Relaxed crystal structures

RbCrSnS4 (Pm), relaxed in r2SCAN+rVV10:
{"group": "Pm", "cell": {"a": 6.193, "b": 3.654, "c": 8.118, "beta": 105.44}, "sites": [["Rb", "1a", 0, 0, 0], ["Cr", "1a", 0.1373, 0, 0.5059], ["Sn", "1b", 0.6377, 0.5, 0.503], ["S", "1a", 0.5211, 0, 0.6848], ["S", "1a", 0.7541, 0, 0.323], ["S", "1b", 0.0451, 0.5, 0.6749], ["S", "1b", 0.2304, 0.5, 0.3362]]}

NaCrTiS4 (Pm), relaxed in r2SCAN+rVV10:
{"group": "Pm", "cell": {"a": 5.927, "b": 3.48, "c": 7.109, "beta": 106.69}, "sites": [["Na", "1a", 0, 0, 0], ["Cr", "1a", 0.1533, 0, 0.5043], ["Ti", "1b", 0.6583, 0.5, 0.4994], ["S", "1a", 0.5568, 0, 0.701], ["S", "1a", 0.7515, 0, 0.2953], ["S", "1b", 0.0616, 0.5, 0.7044], ["S", "1b", 0.2477, 0.5, 0.3048]]}

Ga2CrS4 (C2/m), relaxed in r2SCAN+rVV10:
{"group": "C2/m", "cell": {"a": 6.398, "b": 3.611, "c": 12.229, "beta": 94.54}, "sites": [["Cr", "2c", 0, 0, 0.5], ["Ga", "4i", 0.3648, 0, 0.2122], ["S", "4i", 0.3345, 0, 0.3912], ["S", "4i", 0.6836, 0, 0.1296]]}

CoGaCrS4 (P3m1), relaxed in r2SCAN+rVV10:
{"group": "P3m1", "cell": {"a": 3.577, "c": 11.765}, "sites": [["Cr", "1a", 0, 0, 0.5], ["Ga", "1b", "1/3", "2/3", 0.1987], ["S", "1b", "1/3", "2/3", 0.3892], ["S", "1c", "2/3", "1/3", 0.1144], ["Co", "1c", "2/3", "1/3", 0.7966], ["S", "1c", "2/3", "1/3", 0.6046], ["S", "1b", "1/3", "2/3", 0.8649]]}

CoAlCrS4 (P3m1), relaxed in r2SCAN+rVV10:
{"group": "P3m1", "cell": {"a": 3.579, "c": 11.71}, "sites": [["Cr", "1a", 0, 0, 0.5], ["Al", "1b", "1/3", "2/3", 0.1978], ["S", "1b", "1/3", "2/3", 0.3873], ["S", "1c", "2/3", "1/3", 0.1186], ["Co", "1c", "2/3", "1/3", 0.7978], ["S", "1c", "2/3", "1/3", 0.6049], ["S", "1b", "1/3", "2/3", 0.8665]]}

CrWHS4 (P3m1), relaxed in r2SCAN+rVV10:
{"group": "P3m1", "cell": {"a": 3.294, "c": 12.271}, "sites": [["Cr", "1a", 0, 0, 0], ["S", "1b", "1/3", "2/3", 0.1117], ["H", "1b", "1/3", "2/3", 0.2214], ["S", "1a", 0, 0, 0.3962], ["W", "1c", "2/3", "1/3", 0.5202], ["S", "1a", 0, 0, 0.6446], ["S", "1c", "2/3", "1/3", 0.8907]]}

SrCrMoS4 (Pm), relaxed in r2SCAN+rVV10:
{"group": "Pm", "cell": {"a": 5.948, "b": 3.682, "c": 7.234, "beta": 109.18}, "sites": [["Sr", "1a", 0, 0, 0], ["Cr", "1a", 0.1329, 0, 0.5107], ["Mo", "1b", 0.6678, 0.5, 0.4965], ["S", "1a", 0.5561, 0, 0.6859], ["S", "1a", 0.7345, 0, 0.2865], ["S", "1b", 0.0883, 0.5, 0.7164], ["S", "1b", 0.2293, 0.5, 0.3233]]}

KCrMoS4 (Pm), relaxed in r2SCAN+rVV10:
{"group": "Pm", "cell": {"a": 5.842, "b": 3.402, "c": 8.067, "beta": 109.37}, "sites": [["K", "1a", 0, 0, 0], ["Cr", "1a", 0.1172, 0, 0.5009], ["Mo", "1b", 0.6711, 0.5, 0.4939], ["S", "1a", 0.5436, 0, 0.6676], ["S", "1a", 0.7152, 0, 0.2931], ["S", "1b", 0.0753, 0.5, 0.696], ["S", "1b", 0.2223, 0.5, 0.3329]]}

SrLaCrS4 (I4mm), relaxed in r2SCAN+rVV10:
{"group": "I4mm", "cell": {"a": 4.585, "c": 14.779}, "sites": [["Cr", "2a", 0, 0, 0], ["S", "4b", 0, 0.5, -0.0117], ["S", "2a", 0, 0, 0.1656], ["S", "2a", 0, 0, 0.8294], ["La", "2a", 0, 0, 0.3574], ["Sr", "2a", 0, 0, 0.6346]]}

BaLaCrS4 (I4mm), relaxed in r2SCAN+rVV10:
{"group": "I4mm", "cell": {"a": 4.636, "c": 15.033}, "sites": [["Cr", "2a", 0, 0, 0], ["S", "4b", 0, 0.5, -0.0149], ["S", "2a", 0, 0, 0.1669], ["S", "2a", 0, 0, 0.8349], ["La", "2a", 0, 0, 0.3586], ["Ba", "2a", 0, 0, 0.6361]]}

KCrThS4 (I4mm), relaxed in r2SCAN+rVV10:
{"group": "I4mm", "cell": {"a": 4.578, "c": 14.632}, "sites": [["Cr", "2a", 0, 0, 0], ["S", "4b", 0, 0.5, -0.0294], ["S", "2a", 0, 0, 0.1641], ["S", "2a", 0, 0, 0.8259], ["Th", "2a", 0, 0, 0.3471], ["K", "2a", 0, 0, 0.6268]]}

LaAcCrS4 (I4mm), relaxed in r2SCAN+rVV10:
{"group": "I4mm", "cell": {"a": 4.517, "c": 15.802}, "sites": [["Cr", "2a", 0, 0, 0], ["S", "4b", 0, 0.5, 0.0238], ["S", "2a", 0, 0, 0.2101], ["S", "2a", 0, 0, 0.8457], ["La", "2a", 0, 0, 0.3902], ["Ac", "2a", 0, 0, 0.6604]]}

LiCrTiS4 (P2/m), relaxed in r2SCAN+rVV10:
{"group": "P2/m", "cell": {"a": 5.913, "b": 3.421, "c": 6.076, "beta": 90.03}, "sites": [["Cr", "1a", 0, 0, 0], ["Ti", "1e", 0.5, 0.5, 0], ["Li", "1c", 0, 0, 0.5], ["S", "2m", 0.3325, 0, 0.2291], ["S", "2n", 0.8354, 0.5, 0.2291]]}

AgCrTiS4 (P2/m), relaxed in r2SCAN+rVV10:
{"group": "P2/m", "cell": {"a": 5.946, "b": 3.467, "c": 6.362, "beta": 88.42}, "sites": [["Cr", "1a", 0, 0, 0], ["Ti", "1e", 0.5, 0.5, 0], ["Ag", "1c", 0, 0, 0.5], ["S", "2m", 0.3292, 0, 0.2181], ["S", "2n", 0.8284, 0.5, 0.2153]]}
